Relaxed surfaces of CsTe2Hf4Ti2Si10 (Amm2)

Miller indices refer to the conventional cell with roughly a = 7.2 Å, b = 3.6 Å, c = 53.8 Å. A slab's termination, or an adsorbate's site, needn't be the most stable one. Unless it was free, the lattice is the bulk crystal's, which may come from another functional.

A (113) slab (8 Cs, 32 Hf, 80 Si, 16 Te and 16 Ti atoms), relaxed in r2SCAN+rVV10 with the first 58 atoms held:
152
Lattice="8.1041 0 0 2.4377 27.4005 0 0 0 28.9598" pbc="T T F"
Hf 8.927 19.379 12.246
Hf 3.255 23.627 12.189
Si 3.25 1.151 12.253
Hf 5.681 6.081 12.318
Hf 8.115 10.307 12.257
Si 4.875 21.397 12.611
Si 7.308 25.924 12.604
Si 7.302 3.64 12.703
Si 1.631 8.171 12.697
Te 6.494 17.803 12.786
Si 3.25 5.174 12.98
Cs 8.115 14.433 13.002
Si 0.818 1.008 13.052
Cs 4.063 14.982 13.101
Si 8.927 24.242 13.124
Te 5.683 11.617 13.319
Ti 4.87 2.939 13.4
Si 2.443 21.256 13.409
Si 7.302 8.016 13.493
Ti 4.875 26.328 13.501
Hf 4.063 19.113 13.847
Hf 6.496 23.339 13.786
Si 6.49 0.864 13.85
Hf 0.819 5.793 13.916
Hf 3.25 10.041 13.858
Si 8.115 21.099 14.206
Si 2.443 25.636 14.2
Si 2.438 3.351 14.299
Si 4.869 7.883 14.293
Te 1.631 17.515 14.383
Si 4.058 0.72 14.649
Si 6.49 4.887 14.577
Si 4.063 23.954 14.721
Te 8.921 11.329 14.915
Ti 8.11 2.651 14.997
Si 5.683 20.967 15.006
Si 2.438 7.737 15.091
Ti 8.115 26.04 15.098
Si 1.625 0.575 15.447
Hf 7.302 18.803 15.44
Hf 9.734 23.051 15.382
Hf 4.056 5.505 15.512
Hf 6.49 9.73 15.451
Si 3.25 20.821 15.804
Si 5.683 25.348 15.797
Si 5.677 3.063 15.896
Si 8.11 7.594 15.89
Te 4.869 17.227 15.979
Si 7.297 0.432 16.245
Si 1.625 4.598 16.173
Cs 6.49 13.857 16.196
Cs 2.438 14.406 16.295
Si 7.302 23.665 16.317
Te 4.058 11.041 16.512
Ti 3.245 2.362 16.594
Si 8.922 20.679 16.603
Si 5.677 7.44 16.686
Ti 3.25 25.752 16.694
Si 1.613 5.716 8.022
Te 3.797 12.094 7.995
Si 7.1 25.456 8.278
Si 7.324 1.779 8.5
Cs 1.533 15.046 8.578
Ti 3.21 3.883 8.849
Si 5.631 8.599 8.831
Si 8.907 22.143 8.794
Ti 3.19 27.239 8.938
Cs 5.587 15.408 8.953
Si 4.858 1.756 9.164
Hf 7.39 6.585 9.201
Hf 4.984 24.258 9.156
Si 8.811 26.69 9.214
Hf 1.74 10.798 9.271
Hf 2.262 20.06 9.264
Si 0.672 4.11 9.381
Te 7.978 18.374 9.394
Si 6.517 21.975 9.476
Si 4.901 5.67 9.615
Si 3.262 8.62 9.561
Si 2.372 24.826 9.692
Te 7.336 12.118 9.821
Si 2.404 1.572 9.878
Si 4.044 21.855 10.085
Ti 6.463 3.505 10.312
Si 0.823 8.52 10.312
Ti 6.447 26.895 10.41
Hf 4.875 10.569 10.531
Hf 8.061 23.989 10.58
Hf 2.429 6.276 10.718
Hf 5.698 19.711 10.699
Si 8.094 1.442 10.756
Te 3.316 17.974 10.945
Si 4.021 26.113 11.014
Si 6.507 8.442 11.088
Si 9.699 21.742 11.057
Si 4.089 3.962 11.151
Si 8.122 5.394 11.388
Si 5.657 1.288 11.486
Si 5.673 24.529 11.605
Te 2.471 11.926 11.717
Ti 1.631 3.248 11.842
Si 7.286 21.561 11.824
Si 4.068 8.309 11.881
Ti 9.72 26.588 11.888
Hf 4.882 22.799 17.026
Si 4.87 0.304 17.056
Hf 7.304 5.186 17.111
Hf 1.649 9.464 17.127
Hf 2.445 18.521 17.084
Si 8.91 25.127 17.314
Si 6.498 20.54 17.411
Si 0.789 2.844 17.489
Si 3.277 7.262 17.497
Te 8.087 16.911 17.59
Si 4.87 4.232 17.725
Si 2.411 0.144 17.808
Si 2.467 23.499 17.908
Ti 6.5 2.139 18.116
Si 0.863 7.076 18.227
Si 4.07 20.414 18.2
Ti 6.491 25.486 18.206
Te 7.239 10.834 18.387
Hf 8.155 22.543 18.511
Hf 4.859 9.087 18.637
Si 0.006 0.028 18.684
Hf 2.516 4.847 18.654
Hf 5.685 18.276 18.747
Si 9.738 20.339 19.001
Si 4.055 2.513 19.25
Si 6.52 6.939 19.196
Si 4.124 24.789 19.184
Si 8.115 27.31 19.418
Te 3.218 16.766 19.503
Ti 1.564 1.824 19.633
Si 8.267 4.106 19.577
Si 5.767 22.959 19.746
Ti 9.657 25.192 19.666
Si 7.293 20.229 19.754
Si 4.078 6.777 19.887
Te 2.58 10.424 19.943
Hf 8.789 18.058 20.047
Hf 3.245 22.221 20.045
Hf 5.708 4.48 20.125
Hf 8.299 8.725 20.058
Si 5.748 27.315 20.054
Cs 4.944 13.427 20.376
Si 1.61 6.602 20.503
Si 4.905 20.227 20.483
Si 7.457 24.358 20.505
Cs 8.993 13.8 20.59
Si 7.307 2.353 20.744
Te 6.739 16.744 21.306

A (013) slab (6 Cs, 24 Hf, 60 Si, 12 Te and 12 Ti atoms), relaxed in r2SCAN+rVV10 with the first 48 atoms held:
114
Lattice="7.2461 0 0 0 27.5088 0 0 0 27.5642" pbc="T T F"
Te 1.812 10.639 11.747
Te 5.434 10.639 11.747
Ti 1.811 1.923 11.839
Ti 5.435 1.923 11.839
Si 0 20.309 11.848
Si 3.623 20.299 11.846
Si 0 4.005 12.259
Si 3.623 4.007 12.26
Hf 1.812 22.386 12.268
Hf 5.434 22.386 12.268
Cs 0 13.847 12.395
Si 1.811 6.847 12.833
Si 5.435 6.847 12.833
Ti 0 25.221 12.84
Ti 3.623 25.221 12.84
Hf 3.623 8.831 13.233
Hf 0 8.853 13.238
Hf 3.623 17.939 13.221
Hf 0 17.961 13.226
Si 1.812 27.149 13.229
Si 5.434 27.149 13.229
Si 1.812 19.952 13.627
Si 5.434 19.952 13.627
Si 0 2.117 13.729
Si 3.623 2.118 13.729
Cs 3.623 12.941 14.063
Hf 1.81 4.406 14.191
Hf 5.436 4.406 14.191
Si 0 22.784 14.199
Si 3.623 22.783 14.199
Si 1.812 24.315 14.508
Si 5.435 24.315 14.508
Si 0 6.487 14.611
Si 3.623 6.478 14.61
Te 1.811 16.154 14.712
Te 5.435 16.154 14.712
Si 0 26.789 15.008
Si 3.623 26.79 15.008
Te 1.812 9.921 15.305
Te 5.434 9.921 15.305
Ti 1.811 1.204 15.396
Ti 5.435 1.204 15.396
Si 0 19.591 15.406
Si 3.623 19.581 15.404
Si 0 3.287 15.817
Si 3.623 3.289 15.817
Hf 1.812 21.668 15.825
Hf 5.434 21.668 15.825
Cs 0 7.824 6.112
Te 1.801 10.803 7.827
Te 5.445 10.803 7.827
Si 0 21.018 8.369
Si 3.623 21.022 8.364
Cs 3.623 13.918 8.729
Hf 1.809 23.131 8.809
Hf 5.437 23.131 8.809
Si 1.798 7.436 9.362
Si 5.448 7.436 9.362
Ti 0 25.862 9.461
Ti 3.623 25.863 9.461
Hf 3.623 9.532 9.651
Hf 0 9.563 9.688
Si 1.812 0.251 9.776
Si 5.434 0.251 9.776
Hf 0 18.751 9.788
Hf 3.623 18.76 9.783
Si 1.811 20.734 10.021
Si 5.435 20.734 10.021
Si 0 2.981 10.15
Si 3.623 2.98 10.151
Hf 1.809 5.066 10.665
Hf 5.437 5.066 10.665
Si 0 23.487 10.661
Si 3.623 23.486 10.658
Si 0 7.18 11.025
Si 3.623 7.174 11.01
Te 1.823 16.82 10.95
Te 5.423 16.82 10.95
Si 1.812 25.033 10.987
Si 5.434 25.033 10.987
Si 0 0.003 11.431
Si 3.623 0.003 11.431
Ti 0 24.498 16.287
Ti 3.623 24.493 16.294
Si 1.812 6.063 16.463
Si 5.434 6.063 16.463
Hf 0 8.046 16.665
Hf 3.623 8.048 16.669
Hf 0 17.229 16.785
Hf 3.623 17.212 16.763
Si 1.811 26.372 16.761
Si 5.435 26.372 16.761
Si 1.813 19.252 17.04
Si 5.433 19.252 17.04
Si 0 1.391 17.241
Si 3.623 1.391 17.241
Cs 0 12.849 17.745
Hf 1.812 3.62 17.796
Hf 5.435 3.62 17.796
Si 0 22.166 17.909
Si 3.623 22.199 17.907
Si 0 5.863 18.114
Si 3.623 5.861 18.113
Si 1.798 23.668 18.138
Si 5.448 23.668 18.138
Si 0 26.025 18.419
Si 3.623 26.034 18.416
Te 1.826 15.952 18.654
Te 5.42 15.952 18.654
Ti 1.812 0.486 18.77
Ti 5.434 0.486 18.77
Si 0 2.264 19.415
Si 3.623 2.265 19.414
Cs 3.623 19.309 20.3

A (015) slab (6 Cs, 24 Hf, 60 Si, 12 Te and 12 Ti atoms), relaxed in r2SCAN+rVV10 with the first 44 atoms held:
114
Lattice="7.2461 0 0 0 28.4502 0 0 0 26.8901" pbc="T T F"
Te 1.812 11.676 11.63
Te 5.434 11.676 11.63
Si 1.812 0.578 11.725
Si 5.434 0.578 11.725
Te 1.811 17.934 11.821
Te 5.435 17.934 11.821
Si 0 24.576 12.141
Si 3.623 24.575 12.141
Si 1.811 7.778 12.233
Si 5.435 7.778 12.233
Si 0 2.973 12.53
Si 3.623 2.974 12.531
Si 1.812 26.057 12.639
Si 5.435 26.057 12.639
Cs 0 14.778 12.673
Hf 0 9.718 12.885
Hf 3.623 9.696 12.878
Si 3.623 21.248 12.936
Si 0 21.257 12.939
Hf 1.81 5.186 13.275
Hf 5.436 5.186 13.275
Si 0 -0.002 13.444
Si 3.623 -0.001 13.444
Hf 1.812 23.266 13.615
Hf 5.434 23.266 13.615
Si 3.623 7.189 13.949
Si 0 7.198 13.952
Hf 3.623 18.735 14.005
Hf 0 18.756 14.012
Ti 1.811 1.859 14.07
Ti 5.435 1.859 14.07
Cs 3.623 13.67 14.215
Ti 0 26.006 14.537
Ti 3.623 26.006 14.537
Si 0 3.873 14.748
Si 3.623 3.874 14.748
Si 1.812 20.681 14.66
Si 5.434 20.681 14.66
Te 1.812 10.518 15.069
Te 5.434 10.518 15.069
Si 1.812 27.871 15.164
Si 5.434 27.871 15.164
Te 1.811 16.777 15.261
Te 5.435 16.777 15.261
Cs 0 9.619 5.677
Te 1.801 12.353 7.771
Te 5.445 12.353 7.771
Si 0 26.02 8.657
Si 3.623 26.02 8.657
Si 1.8 8.802 8.853
Si 5.447 8.802 8.853
Si 0 4.352 9.104
Si 3.623 4.352 9.105
Cs 3.623 15.3 9.127
Si 1.812 27.429 9.16
Si 5.434 27.429 9.16
Hf 3.623 10.847 9.406
Hf 0 10.874 9.449
Si 0 22.322 9.564
Si 3.623 22.32 9.563
Hf 1.809 6.299 9.892
Hf 5.437 6.299 9.892
Si 0 1.045 10.078
Si 3.623 1.044 10.077
Hf 1.811 24.495 10.157
Hf 5.435 24.495 10.157
Si 0 8.345 10.476
Si 3.623 8.34 10.459
Ti 1.812 3.049 10.666
Ti 5.434 3.049 10.666
Hf 0 19.955 10.708
Hf 3.623 19.957 10.71
Si 1.811 21.896 11.169
Si 5.435 21.896 11.169
Ti 0 27.133 11.193
Ti 3.623 27.132 11.193
Si 0 4.982 11.329
Si 3.623 4.984 11.329
Si 0 23.455 15.569
Si 3.623 23.463 15.565
Si 1.812 6.564 15.725
Si 5.434 6.564 15.725
Si 0 1.865 15.957
Si 3.623 1.865 15.955
Si 1.81 24.949 16.066
Si 5.436 24.949 16.066
Hf 0 8.503 16.183
Hf 3.623 8.505 16.187
Si 0 20.116 16.429
Si 3.623 20.107 16.411
Hf 1.812 3.983 16.751
Hf 5.435 3.983 16.751
Si 0 27.335 16.895
Si 3.623 27.335 16.896
Hf 1.82 22.137 16.962
Hf 5.426 22.137 16.962
Si 0 6.163 17.338
Si 3.623 6.161 17.337
Ti 1.812 0.764 17.409
Ti 5.434 0.764 17.409
Hf 3.623 17.577 17.441
Hf 0 17.608 17.488
Cs 0 13.144 17.78
Ti 0 24.956 17.799
Ti 3.623 24.951 17.797
Si 1.822 19.679 18.035
Si 5.424 19.679 18.035
Si 0 2.482 18.214
Si 3.623 2.481 18.212
Si 1.813 26.77 18.441
Si 5.433 26.77 18.441
Te 1.822 16.094 19.1
Te 5.424 16.094 19.1
Cs 3.623 18.84 21.186
